Relaxed structures from a DFT study of Cr on Rh's site at the 1/2⟨110⟩ 60° dislocation in Rh (Fm-3m)

They can include metastable forms and reference structures, such as a clean host or a free molecule. Learned potentials proposed many of the starting structures, and made any amorphous part.

The defect in the dipole's cell (CrRh629), relaxed in PBEsol with the first 420 atoms held:
630
Lattice="40.6923 0 -0.6684 1.2043 26.2167 0.6924 0 0 8.0214" pbc="T T T"
Rh 39.639 9.877 -0.299
Rh 25.884 3.016 -0.175
Rh 21.156 3.115 -0.21
Rh 22.783 5.244 -0.15
Rh 38.204 7.618 -0.202
Rh 35.098 9.699 -0.171
Rh 36.579 11.949 -0.233
Rh 33.828 0.95 -0.06
Rh 30.61 3.037 -0.112
Rh 35.337 3.162 -0.056
Rh 27.461 5.187 -0.125
Rh 32.133 5.243 -0.098
Rh 36.815 5.379 -0.078
Rh 24.398 7.395 -0.107
Rh 29.011 7.377 -0.102
Rh 19.806 7.525 -0.113
Rh 33.62 7.463 -0.122
Rh 38.6 1.124 0.007
Rh 40.088 3.338 0.003
Rh 2.021 7.829 0.24
Rh 0.868 5.543 0.703
Rh 36.815 22.917 0.705
Rh 38.303 25.131 0.701
Rh 2.701 1.299 0.774
Rh 40.088 20.876 0.786
Rh 41.566 23.092 0.764
Rh 7.524 1.367 0.937
Rh 4.237 3.482 0.891
Rh 40.325 14.306 0.942
Rh 38.699 18.637 0.91
Rh 17.13 1.117 1.041
Rh 12.33 1.321 1.006
Rh 9.119 3.534 1.036
Rh 40.47 7.722 1.049
Rh 38.845 12.043 1.031
Rh 37.264 16.377 1.008
Rh 23.523 3.05 1.142
Rh 18.78 3.206 1.115
Rh 13.991 3.427 1.091
Rh 5.761 5.64 1.101
Rh 37.373 9.78 1.11
Rh 35.793 14.118 1.095
Rh 31.446 0.884 1.229
Rh 28.246 3.013 1.191
Rh 25.124 5.201 1.198
Rh 29.797 5.202 1.227
Rh 20.435 5.313 1.179
Rh 34.471 5.305 1.249
Rh 15.682 5.508 1.171
Rh 10.679 5.668 1.161
Rh 22.096 7.448 1.227
Rh 26.704 7.371 1.234
Rh 31.317 7.41 1.23
Rh 35.918 7.533 1.186
Rh 17.535 7.624 1.223
Rh 13.092 7.872 1.235
Rh 32.817 9.634 1.207
Rh 34.31 11.87 1.167
Rh 36.211 1.033 1.312
Rh 32.972 3.09 1.255
Rh 37.709 3.246 1.306
Rh 39.172 5.462 1.281
Rh 8.712 7.89 1.279
Rh 14.644 9.988 1.295
Rh 10.167 10.113 1.344
Rh 16.198 12.118 1.341
Rh 4.257 7.856 1.431
Rh 5.706 10.07 1.444
Rh 7.198 12.293 1.428
Rh 11.697 12.292 1.371
Rh 13.247 14.443 1.402
Rh 8.709 14.504 1.432
Rh 2.382 25.305 1.436
Rh 2.685 12.212 1.54
Rh 4.172 14.444 1.496
Rh 1.112 16.556 1.548
Rh 5.676 16.668 1.478
Rh 10.244 16.691 1.451
Rh 2.59 18.792 1.498
Rh 7.199 18.879 1.478
Rh 11.812 18.861 1.483
Rh 4.077 21.012 1.474
Rh 13.427 21.012 1.526
Rh 8.749 21.069 1.501
Rh 5.6 23.218 1.488
Rh 7.151 25.407 1.544
Rh 1.209 9.975 1.613
Rh 15.054 23.141 1.586
Rh 10.326 23.24 1.551
Rh 11.919 25.398 1.622
Rh 16.687 25.248 1.658
Rh 35.906 25.035 1.999
Rh 0.304 1.219 2.051
Rh 1.797 3.434 2.077
Rh 37.731 20.793 2.1
Rh 39.194 23.009 2.075
Rh 40.692 25.222 2.07
Rh 5.11 1.342 2.204
Rh 40.986 18.722 2.196
Rh 9.931 1.367 2.315
Rh 6.673 3.512 2.323
Rh 3.327 5.594 2.303
Rh 41.111 12.137 2.288
Rh 39.531 16.474 2.272
Rh 36.434 18.532 2.334
Rh 14.732 1.227 2.363
Rh 16.392 3.313 2.441
Rh 11.568 3.517 2.406
Rh 39.639 9.877 2.374
Rh 36.579 11.949 2.441
Rh 38.059 14.212 2.351
Rh 25.884 3.016 2.499
Rh 21.156 3.115 2.464
Rh 22.783 5.244 2.524
Rh 27.461 5.187 2.549
Rh 18.073 5.403 2.511
Rh 13.223 5.612 2.504
Rh 8.193 5.663 2.482
Rh 38.204 7.618 2.472
Rh 35.098 9.699 2.502
Rh 33.828 0.95 2.613
Rh 30.61 3.037 2.562
Rh 35.337 3.162 2.617
Rh 32.133 5.243 2.576
Rh 36.815 5.379 2.596
Rh 24.398 7.395 2.567
Rh 29.011 7.377 2.572
Rh 19.806 7.525 2.561
Rh 33.62 7.463 2.552
Rh 15.296 7.746 2.563
Rh 10.905 7.923 2.589
Rh 16.886 9.868 2.619
Rh 38.6 1.124 2.681
Rh 40.088 3.338 2.677
Rh 6.492 7.859 2.666
Rh 7.936 10.096 2.723
Rh 12.404 10.082 2.652
Rh 13.949 12.223 2.691
Rh 9.446 12.31 2.731
Rh 4.946 12.263 2.812
Rh 6.442 14.485 2.795
Rh 10.978 14.492 2.751
Rh 3.393 16.621 2.843
Rh 7.96 16.694 2.798
Rh 12.528 16.655 2.783
Rh 4.893 18.845 2.82
Rh 14.114 18.809 2.823
Rh 9.506 18.885 2.816
Rh 1.739 20.95 2.801
Rh 6.413 21.054 2.822
Rh 3.238 23.165 2.794
Rh 4.764 25.371 2.82
Rh 2.021 7.829 2.913
Rh 3.464 10.04 2.855
Rh 1.901 14.385 2.884
Rh 11.086 21.055 2.852
Rh 7.963 23.243 2.859
Rh 12.687 23.206 2.908
Rh 9.538 25.418 2.928
Rh 14.3 25.339 2.979
Rh 2.701 1.299 3.447
Rh 0.868 5.543 3.376
Rh 36.815 22.917 3.379
Rh 41.566 23.092 3.438
Rh 38.303 25.131 3.375
Rh 40.088 20.876 3.459
Rh 7.524 1.367 3.611
Rh 4.237 3.482 3.565
Rh 40.325 14.306 3.616
Rh 38.699 18.637 3.584
Rh 17.13 1.117 3.714
Rh 12.33 1.321 3.679
Rh 9.119 3.534 3.71
Rh 40.47 7.722 3.722
Rh 38.845 12.043 3.705
Rh 37.264 16.377 3.682
Rh 23.523 3.05 3.816
Rh 18.78 3.206 3.788
Rh 13.991 3.427 3.765
Rh 15.682 5.508 3.845
Rh 5.761 5.64 3.775
Rh 10.679 5.668 3.835
Rh 37.373 9.78 3.784
Rh 34.31 11.87 3.84
Rh 35.793 14.118 3.769
Rh 31.446 0.884 3.903
Rh 28.247 3.013 3.864
Rh 32.972 3.09 3.929
Rh 25.124 5.201 3.871
Rh 29.797 5.202 3.901
Rh 20.435 5.313 3.852
Rh 34.471 5.305 3.923
Rh 22.096 7.448 3.901
Rh 26.704 7.371 3.908
Rh 31.317 7.41 3.904
Rh 35.918 7.533 3.86
Rh 17.535 7.624 3.897
Rh 13.092 7.872 3.909
Rh 32.817 9.634 3.881
Rh 36.211 1.033 3.985
Rh 37.709 3.246 3.98
Rh 39.172 5.462 3.955
Rh 8.712 7.89 3.953
Rh 14.644 9.988 3.969
Rh 10.167 10.113 4.018
Rh 16.198 12.118 4.015
Rh 11.697 12.292 4.044
Rh 4.257 7.856 4.105
Rh 5.706 10.07 4.117
Rh 7.198 12.293 4.102
Rh 13.247 14.443 4.076
Rh 8.709 14.504 4.106
Rh 10.244 16.691 4.125
Rh 4.077 21.012 4.148
Rh 2.382 25.305 4.11
Rh 2.685 12.212 4.213
Rh 4.172 14.444 4.17
Rh 1.112 16.556 4.222
Rh 5.676 16.668 4.152
Rh 2.59 18.792 4.172
Rh 7.199 18.879 4.152
Rh 11.812 18.861 4.156
Rh 13.427 21.012 4.2
Rh 8.749 21.069 4.175
Rh 5.6 23.218 4.161
Rh 10.326 23.24 4.225
Rh 7.151 25.407 4.217
Rh 1.209 9.975 4.286
Rh 15.054 23.141 4.26
Rh 16.687 25.248 4.332
Rh 11.919 25.398 4.295
Rh 0.304 1.219 4.725
Rh 39.194 23.009 4.749
Rh 35.906 25.035 4.672
Rh 40.692 25.222 4.744
Rh 1.797 3.434 4.751
Rh 37.731 20.793 4.774
Rh 5.11 1.342 4.877
Rh 39.531 16.474 4.946
Rh 40.986 18.722 4.87
Rh 14.732 1.227 5.036
Rh 9.931 1.367 4.989
Rh 6.672 3.512 4.996
Rh 3.327 5.594 4.977
Rh 39.639 9.877 5.048
Rh 41.111 12.137 4.962
Rh 38.059 14.212 5.025
Rh 36.434 18.532 5.008
Rh 21.156 3.115 5.138
Rh 16.392 3.313 5.115
Rh 11.568 3.517 5.079
Rh 38.204 7.618 5.146
Rh 36.579 11.949 5.114
Rh 25.884 3.016 5.173
Rh 30.61 3.037 5.236
Rh 22.783 5.244 5.198
Rh 27.461 5.187 5.223
Rh 32.133 5.243 5.25
Rh 18.073 5.403 5.184
Rh 13.223 5.612 5.177
Rh 8.193 5.663 5.156
Rh 24.398 7.395 5.241
Rh 29.011 7.377 5.246
Rh 19.806 7.525 5.234
Rh 33.62 7.463 5.226
Rh 15.296 7.746 5.237
Rh 35.098 9.699 5.176
Rh 33.828 0.95 5.287
Rh 35.337 3.162 5.291
Rh 40.088 3.338 5.35
Rh 36.815 5.379 5.27
Rh 6.492 7.859 5.34
Rh 10.905 7.923 5.263
Rh 16.886 9.868 5.293
Rh 12.404 10.082 5.325
Rh 38.6 1.124 5.354
Rh 7.936 10.096 5.397
Rh 13.949 12.223 5.365
Rh 9.446 12.31 5.404
Rh 10.978 14.492 5.425
Rh 3.464 10.04 5.529
Rh 4.946 12.263 5.486
Rh 6.442 14.485 5.469
Rh 3.393 16.621 5.517
Rh 7.96 16.694 5.472
Rh 12.528 16.655 5.456
Rh 4.893 18.845 5.494
Rh 14.114 18.809 5.497
Rh 9.506 18.885 5.49
Rh 1.739 20.95 5.475
Rh 6.413 21.054 5.496
Rh 11.086 21.055 5.526
Rh 3.238 23.165 5.468
Rh 7.963 23.243 5.533
Rh 4.764 25.371 5.494
Rh 2.021 7.829 5.587
Rh 1.901 14.385 5.557
Rh 12.687 23.206 5.582
Rh 9.538 25.418 5.602
Rh 14.3 25.339 5.653
Rh 0.868 5.543 6.05
Rh 38.303 25.131 6.049
Rh 2.701 1.299 6.121
Rh 40.088 20.876 6.133
Rh 36.815 22.917 6.052
Rh 41.566 23.092 6.112
Rh 4.237 3.482 6.239
Rh 7.524 1.367 6.284
Rh 40.325 14.306 6.29
Rh 38.699 18.637 6.258
Rh 17.13 1.117 6.388
Rh 12.33 1.321 6.353
Rh 13.991 3.427 6.438
Rh 9.119 3.534 6.383
Rh 5.761 5.64 6.449
Rh 40.47 7.722 6.396
Rh 38.845 12.043 6.378
Rh 35.793 14.118 6.442
Rh 37.264 16.377 6.356
Rh 23.523 3.05 6.489
Rh 28.247 3.013 6.538
Rh 18.78 3.206 6.462
Rh 25.124 5.201 6.545
Rh 20.435 5.313 6.526
Rh 15.682 5.508 6.518
Rh 10.679 5.668 6.509
Rh 35.918 7.533 6.533
Rh 37.373 9.78 6.457
Rh 34.31 11.87 6.514
Rh 31.446 0.884 6.576
Rh 32.972 3.09 6.603
Rh 29.797 5.202 6.575
Rh 34.471 5.305 6.596
Rh 39.172 5.462 6.629
Rh 22.096 7.448 6.574
Rh 26.704 7.371 6.581
Rh 31.317 7.41 6.577
Rh 17.535 7.624 6.571
Rh 8.712 7.89 6.627
Rh 13.092 7.872 6.583
Rh 32.817 9.634 6.554
Rh 14.644 9.988 6.643
Rh 36.211 1.033 6.659
Rh 37.709 3.246 6.654
Rh 10.167 10.113 6.691
Rh 16.198 12.118 6.689
Rh 11.697 12.292 6.718
Rh 4.257 7.856 6.778
Rh 5.706 10.071 6.791
Rh 7.198 12.293 6.775
Rh 4.172 14.444 6.843
Rh 13.247 14.443 6.75
Rh 8.709 14.504 6.78
Rh 5.676 16.668 6.826
Rh 10.244 16.691 6.799
Rh 2.59 18.792 6.846
Rh 7.199 18.879 6.826
Rh 11.812 18.861 6.83
Rh 4.077 21.012 6.821
Rh 8.749 21.069 6.848
Rh 5.6 23.218 6.835
Rh 2.382 25.305 6.784
Rh 2.685 12.212 6.887
Rh 1.112 16.556 6.895
Rh 13.427 21.012 6.874
Rh 15.054 23.141 6.934
Rh 10.326 23.24 6.898
Rh 7.151 25.407 6.891
Rh 1.209 9.975 6.96
Rh 16.687 25.248 7.006
Rh 11.919 25.398 6.969
Rh 35.906 25.035 7.346
Rh 0.304 1.219 7.398
Rh 1.797 3.434 7.424
Rh 37.731 20.793 7.447
Rh 39.194 23.009 7.422
Rh 40.692 25.222 7.417
Rh 40.986 18.722 7.544
Rh 5.11 1.342 7.551
Rh 41.111 12.137 7.635
Rh 39.531 16.474 7.62
Rh 14.732 1.227 7.71
Rh 9.931 1.367 7.662
Rh 6.672 3.512 7.67
Rh 3.327 5.594 7.651
Rh 38.059 14.212 7.698
Rh 36.434 18.532 7.681
Rh 16.392 3.313 7.788
Rh 11.568 3.517 7.753
Rh 8.193 5.663 7.829
Rh 18.073 5.403 7.858
Rh 13.223 5.612 7.851
Rh 15.296 7.746 7.911
Rh 10.905 7.924 7.936
Rh 6.492 7.859 8.014
Rh 16.886 9.868 7.967
Rh 12.404 10.082 7.999
Rh 13.949 12.223 8.038
Rh 7.936 10.096 8.07
Rh 9.446 12.31 8.078
Rh 6.442 14.485 8.143
Rh 10.978 14.492 8.1
Rh 7.96 16.694 8.146
Rh 12.528 16.655 8.131
Rh 1.739 20.95 8.149
Rh 3.238 23.165 8.142
Rh 3.464 10.04 8.202
Rh 4.946 12.263 8.16
Rh 1.901 14.385 8.232
Rh 3.393 16.621 8.191
Rh 4.893 18.845 8.168
Rh 14.114 18.809 8.171
Rh 9.506 18.885 8.164
Rh 6.413 21.054 8.171
Rh 11.086 21.055 8.2
Rh 7.963 23.243 8.207
Rh 4.764 25.371 8.168
Rh 12.687 23.206 8.256
Rh 14.3 25.339 8.327
Rh 9.538 25.418 8.276
Rh 19.525 1.008 -0.283
Rh 29.057 0.847 -0.169
Rh 24.291 0.855 -0.246
Rh 33.525 14.043 -0.163
Rh 25.966 9.565 -0.076
Rh 30.534 9.588 -0.102
Rh 21.406 9.667 -0.066
Rh 27.502 11.752 -0.058
Rh 32.038 11.812 -0.12
Rh 29.01 13.969 -0.05
Rh 22.965 11.814 -0.026
Rh 24.515 13.973 0.003
Rh 26.038 16.175 0.015
Rh 27.454 18.387 0.069
Rh 25.539 20.523 0.188
Rh 30.451 20.615 0.273
Rh 27.082 22.709 0.335
Rh 22.222 22.828 0.284
Rh 23.883 24.926 0.371
Rh 28.685 24.886 0.438
Rh 31.972 22.774 0.485
Rh 33.509 24.956 0.602
Rh 35.343 20.711 0.674
Rh 26.671 0.836 1.121
Rh 21.913 0.912 1.072
Rh 34.185 18.427 1.14
Rh 31.264 13.995 1.237
Rh 32.744 16.215 1.195
Rh 23.683 9.6 1.266
Rh 28.25 9.563 1.252
Rh 19.139 9.758 1.275
Rh 25.233 11.765 1.298
Rh 29.769 11.774 1.254
Rh 20.7 11.896 1.32
Rh 26.766 13.937 1.322
Rh 28.265 16.172 1.327
Rh 22.263 14.035 1.357
Rh 17.766 14.256 1.384
Rh 23.807 16.17 1.404
Rh 19.331 16.392 1.43
Rh 14.807 16.59 1.442
Rh 25.307 18.297 1.434
Rh 29.713 18.4 1.383
Rh 20.926 18.516 1.487
Rh 16.412 18.732 1.49
Rh 22.975 20.638 1.544
Rh 18.138 20.854 1.539
Rh 28.016 20.589 1.57
Rh 24.642 22.724 1.65
Rh 19.817 22.945 1.608
Rh 32.882 20.662 1.747
Rh 29.532 22.743 1.726
Rh 26.279 24.882 1.734
Rh 21.479 25.029 1.687
Rh 31.099 24.912 1.847
Rh 34.413 22.821 1.973
Rh 24.291 0.856 2.428
Rh 19.524 1.009 2.391
Rh 35.001 16.28 2.437
Rh 29.057 0.847 2.505
Rh 33.525 14.043 2.511
Rh 25.965 9.563 2.598
Rh 30.535 9.588 2.571
Rh 21.406 9.667 2.608
Rh 27.503 11.75 2.616
Rh 22.964 11.813 2.648
Rh 32.038 11.812 2.554
Rh 29.012 13.97 2.622
Rh 30.5 16.189 2.606
Rh 31.947 18.401 2.619
Rh 18.447 12.003 2.667
Rh 24.515 13.964 2.68
Rh 20.015 14.142 2.709
Rh 15.511 14.361 2.73
Rh 26.046 16.136 2.711
Rh 21.572 16.275 2.756
Rh 17.076 16.5 2.775
Rh 23.135 18.385 2.812
Rh 27.484 18.37 2.775
Rh 18.686 18.634 2.826
Rh 25.528 20.557 2.882
Rh 30.444 20.616 2.947
Rh 20.529 20.752 2.878
Rh 15.775 20.943 2.871
Rh 17.43 23.051 2.935
Rh 27.082 22.711 3.013
Rh 22.219 22.829 2.958
Rh 23.883 24.924 3.046
Rh 19.08 25.14 3.009
Rh 28.683 24.885 3.112
Rh 31.971 22.772 3.159
Rh 35.344 20.711 3.348
Rh 33.509 24.955 3.276
Rh 21.913 0.913 3.744
Rh 26.67 0.836 3.795
Rh 34.185 18.427 3.81
Rh 23.683 9.6 3.94
Rh 28.25 9.564 3.924
Rh 19.139 9.758 3.949
Rh 29.769 11.774 3.928
Rh 31.264 13.994 3.912
Rh 32.744 16.216 3.868
Rh 25.233 11.763 3.972
Rh 20.7 11.897 3.994
Rh 26.767 13.936 3.989
Rh 22.263 14.036 4.036
Rh 28.267 16.168 4.004
Rh 17.766 14.256 4.057
Rh 23.809 16.172 4.072
Rh 19.331 16.392 4.106
Rh 14.807 16.59 4.116
Rh 29.716 18.398 4.055
Rh 25.304 18.306 4.155
Rh 20.927 18.516 4.157
Rh 16.412 18.732 4.161
Rh 22.966 20.638 4.213
Rh 28.017 20.587 4.24
Rh 18.138 20.854 4.212
Rh 24.643 22.719 4.322
Rh 19.818 22.945 4.283
Rh 32.884 20.662 4.421
Rh 29.531 22.742 4.4
Rh 26.278 24.88 4.409
Rh 21.479 25.029 4.361
Rh 31.098 24.912 4.52
Rh 34.413 22.821 4.647
Rh 24.291 0.855 5.102
Rh 19.525 1.008 5.065
Rh 35 16.281 5.111
Rh 29.056 0.846 5.179
Rh 30.534 9.589 5.245
Rh 32.038 11.812 5.228
Rh 33.525 14.043 5.184
Rh 25.966 9.565 5.273
Rh 21.406 9.667 5.281
Rh 22.965 11.815 5.32
Rh 27.502 11.751 5.292
Rh 18.446 12.004 5.34
Rh 29.01 13.968 5.296
Rh 30.5 16.189 5.281
Rh 31.95 18.4 5.295
Rh 24.516 13.971 5.356
Rh 20.015 14.143 5.383
Rh 15.512 14.361 5.404
Rh 26.039 16.171 5.405
Rh 21.577 16.276 5.433
Rh 17.075 16.5 5.449
Rh 23.169 18.398 5.515
Rh 27.452 18.393 5.487
Rh 18.683 18.633 5.501
Rh 15.775 20.942 5.545
Rh 25.528 20.505 5.58
Rh 30.45 20.614 5.619
Rh 20.526 20.749 5.553
Rh 22.222 22.829 5.631
Rh 17.43 23.05 5.609
Rh 27.075 22.707 5.687
Rh 23.883 24.925 5.721
Rh 19.08 25.14 5.683
Rh 31.973 22.773 5.832
Rh 28.683 24.884 5.786
Rh 33.509 24.956 5.95
Rh 35.343 20.711 6.022
Rh 21.912 0.914 6.418
Rh 26.671 0.836 6.468
Rh 32.744 16.215 6.542
Rh 34.188 18.427 6.486
Rh 23.683 9.602 6.614
Rh 28.251 9.561 6.599
Rh 19.141 9.761 6.623
Rh 25.233 11.769 6.646
Rh 29.768 11.773 6.602
Rh 31.264 13.994 6.586
Rh 20.7 11.896 6.667
Rh 22.257 14.023 6.706
Rh 26.765 13.951 6.666
Rh 17.767 14.256 6.731
Rh 23.826 16.204 6.749
Rh 28.274 16.166 6.674
Rh 29.709 18.4 6.731
Rh 19.333 16.393 6.779
Rh 14.807 16.59 6.79
Cr 25.298 18.279 6.803
Rh 20.932 18.516 6.834
Rh 16.409 18.732 6.836
Rh 28.034 20.604 6.918
Rh 22.974 20.652 6.894
Rh 18.137 20.854 6.886
Rh 24.649 22.718 6.996
Rh 19.818 22.944 6.956
Rh 21.479 25.029 7.035
Rh 32.884 20.662 7.095
Rh 29.542 22.746 7.075
Rh 26.278 24.881 7.082
Rh 31.101 24.914 7.194
Rh 34.414 22.821 7.321
Rh 35.001 16.281 7.786
Rh 18.446 12.004 8.014
Rh 30.5 16.19 7.956
Rh 31.95 18.4 7.965
Rh 20.015 14.143 8.057
Rh 15.512 14.361 8.078
Rh 21.575 16.272 8.101
Rh 17.076 16.5 8.122
Rh 23.17 18.387 8.13
Rh 18.683 18.633 8.172
Rh 20.526 20.749 8.225
Rh 15.775 20.942 8.219
Rh 17.43 23.05 8.283
Rh 19.08 25.14 8.357
